Relaxed structures from a DFT study of CH3NH adsorbed on Sc/Si-terminated ScSi(010) (axes c < a < b)

They can include metastable forms and reference structures, such as a clean host or a free molecule. Learned potentials proposed many of the starting structures, and made any amorphous part.

A slab (CH4NSc32Si32), relaxed in rev-vdW-DF2 with the first 32 atoms held:
70
Lattice="10.8048 0 0 -0.896 10.7675 0 0 0 25" pbc="T T F"
Sc 0.619 0.673 6
Sc 6.022 0.673 6
Sc 3.096 3.365 6
Sc 8.499 3.365 6
Sc 0.171 6.057 6
Sc 5.574 6.057 6
Sc 2.648 8.749 6
Sc 8.051 8.749 6
Si 3.321 0.673 6.562
Si 8.723 0.673 6.562
Si 0.395 3.365 6.562
Si 5.798 3.365 6.562
Si 2.873 6.057 6.562
Si 8.275 6.057 6.562
Si -0.053 8.749 6.562
Si 5.35 8.749 6.562
Si 4.559 2.019 8.182
Si 9.961 2.019 8.182
Si 1.634 4.711 8.182
Si 7.036 4.711 8.182
Si 4.111 7.403 8.182
Si 9.514 7.403 8.182
Si 1.186 10.095 8.182
Si 6.588 10.095 8.182
Sc 1.858 2.019 8.744
Sc 7.26 2.019 8.744
Sc 4.335 4.711 8.744
Sc 9.738 4.711 8.744
Sc 1.41 7.403 8.744
Sc 6.812 7.403 8.744
Sc 3.887 10.095 8.744
Sc 9.289 10.095 8.744
Sc 4.579 2.001 10.924
Sc 1.634 4.711 10.947
Sc 7.036 4.711 10.939
Sc 9.495 7.42 10.923
Sc 1.186 10.095 10.939
Sc 6.588 10.095 10.937
Sc 9.976 2.034 10.957
Sc 4.097 7.387 10.957
Si 1.862 2.011 11.491
Si 7.283 2.021 11.505
Si 4.343 4.707 11.491
Si 9.729 4.714 11.489
Si 1.406 7.411 11.489
Si 6.791 7.401 11.505
Si 3.887 10.072 11.505
Si 9.29 10.116 11.505
Si 3.169 3.298 13.049
Si 0.102 6.121 13.045
Si 0.63 0.718 13.181
Si 6.039 0.657 13.161
Si 8.545 3.38 13.183
Si 5.53 6.043 13.181
Si 2.638 8.701 13.183
Si 8.035 8.764 13.161
Sc 3.34 0.646 13.571
Sc 8.737 0.688 13.595
Sc 5.827 3.348 13.571
Sc 8.248 6.073 13.569
Sc 5.336 8.734 13.595
Sc -0.071 8.774 13.569
Sc 0.538 3.522 13.753
Sc 2.727 5.902 13.753
N 1.671 4.677 15.354
H 2.373 4.033 15.742
H 0.215 6.028 16.072
C 0.964 5.326 16.475
H 0.425 4.606 17.119
H 1.639 5.905 17.132

A slab (CH4NSc32Si32), relaxed in rev-vdW-DF2 with the first 32 atoms held:
70
Lattice="10.8048 0 0 -0.896 10.7675 0 0 0 25" pbc="T T F"
Sc 0.619 0.673 6
Sc 6.022 0.673 6
Sc 3.096 3.365 6
Sc 8.499 3.365 6
Sc 0.171 6.057 6
Sc 5.574 6.057 6
Sc 2.648 8.749 6
Sc 8.051 8.749 6
Si 3.321 0.673 6.562
Si 8.723 0.673 6.562
Si 0.395 3.365 6.562
Si 5.798 3.365 6.562
Si 2.873 6.057 6.562
Si 8.275 6.057 6.562
Si -0.053 8.749 6.562
Si 5.35 8.749 6.562
Si 4.559 2.019 8.182
Si 9.961 2.019 8.182
Si 1.634 4.711 8.182
Si 7.036 4.711 8.182
Si 4.111 7.403 8.182
Si 9.514 7.403 8.182
Si 1.186 10.095 8.182
Si 6.588 10.095 8.182
Sc 1.858 2.019 8.744
Sc 7.26 2.019 8.744
Sc 4.335 4.711 8.744
Sc 9.738 4.711 8.744
Sc 1.41 7.403 8.744
Sc 6.812 7.403 8.744
Sc 3.887 10.095 8.744
Sc 9.289 10.095 8.744
Sc 4.56 2.019 10.943
Sc 9.966 2.021 10.93
Sc 1.633 4.711 10.936
Sc 7.035 4.71 10.945
Sc 4.112 7.407 10.931
Sc 9.516 7.407 10.943
Sc 1.189 10.098 10.939
Sc 6.588 10.094 10.935
Si 1.864 2.023 11.498
Si 7.263 2.022 11.493
Si 4.338 4.713 11.493
Si 9.736 4.716 11.513
Si 1.407 7.402 11.495
Si 6.818 7.402 11.512
Si 3.891 10.101 11.498
Si 9.289 10.093 11.495
Si 8.515 3.341 13.108
Si 5.549 6.071 13.107
Si 0.623 0.674 13.159
Si 6.024 0.685 13.162
Si 3.109 3.369 13.163
Si 0.171 6.061 13.156
Si 2.649 8.753 13.159
Si 8.054 8.751 13.155
Sc 3.325 0.678 13.579
Sc 8.729 0.675 13.567
Sc 0.402 3.361 13.577
Sc 5.822 3.39 13.647
Sc 2.872 6.064 13.567
Sc -0.052 8.751 13.578
Sc 5.346 8.755 13.577
Sc 8.244 6.025 13.777
H 7.06 3.384 15.637
H 5.728 4.647 15.634
N 7.708 5.419 15.685
C 6.757 4.403 16.033
H 8.167 5.785 16.523
H 6.613 4.251 17.116

A slab (CH4NSc32Si32), relaxed in rev-vdW-DF2 with the first 32 atoms held:
70
Lattice="10.8048 0 0 -0.896 10.7675 0 0 0 25" pbc="T T F"
Sc 0.619 0.673 6
Sc 6.022 0.673 6
Sc 3.096 3.365 6
Sc 8.499 3.365 6
Sc 0.171 6.057 6
Sc 5.574 6.057 6
Sc 2.648 8.749 6
Sc 8.051 8.749 6
Si 3.321 0.673 6.562
Si 8.723 0.673 6.562
Si 0.395 3.365 6.562
Si 5.798 3.365 6.562
Si 2.873 6.057 6.562
Si 8.275 6.057 6.562
Si -0.053 8.749 6.562
Si 5.35 8.749 6.562
Si 4.559 2.019 8.182
Si 9.961 2.019 8.182
Si 1.634 4.711 8.182
Si 7.036 4.711 8.182
Si 4.111 7.403 8.182
Si 9.514 7.403 8.182
Si 1.186 10.095 8.182
Si 6.588 10.095 8.182
Sc 1.858 2.019 8.744
Sc 7.26 2.019 8.744
Sc 4.335 4.711 8.744
Sc 9.738 4.711 8.744
Sc 1.41 7.403 8.744
Sc 6.812 7.403 8.744
Sc 3.887 10.095 8.744
Sc 9.289 10.095 8.744
Sc 4.559 2.019 10.937
Sc 9.962 2.02 10.939
Sc 1.654 4.693 10.924
Sc 4.111 7.403 10.939
Sc 9.513 7.403 10.947
Sc 6.57 10.112 10.923
Sc 7.051 4.726 10.957
Sc 1.172 10.079 10.957
Si 1.858 1.996 11.505
Si 7.26 2.041 11.504
Si 4.358 4.713 11.505
Si 9.742 4.704 11.491
Si 1.418 7.399 11.491
Si 6.804 7.406 11.489
Si 3.865 10.093 11.504
Si 9.285 10.103 11.489
Si 0.244 5.99 13.049
Si 7.982 8.813 13.045
Si 0.609 0.626 13.183
Si 6.006 0.688 13.161
Si 3.114 3.349 13.161
Si 8.509 3.411 13.181
Si 5.62 6.072 13.183
Si 2.604 8.735 13.181
Sc 3.307 0.658 13.594
Sc 8.705 0.699 13.569
Sc 0.415 3.338 13.571
Sc 5.811 3.38 13.594
Sc 2.902 6.039 13.571
Sc 5.323 8.765 13.569
Sc 8.418 6.215 13.754
Sc -0.197 8.594 13.752
N 9.552 7.368 15.355
H -0.552 6.723 15.741
H 8.111 8.734 16.078
C 8.854 8.025 16.478
H 8.312 7.311 17.126
H 9.539 8.599 17.131
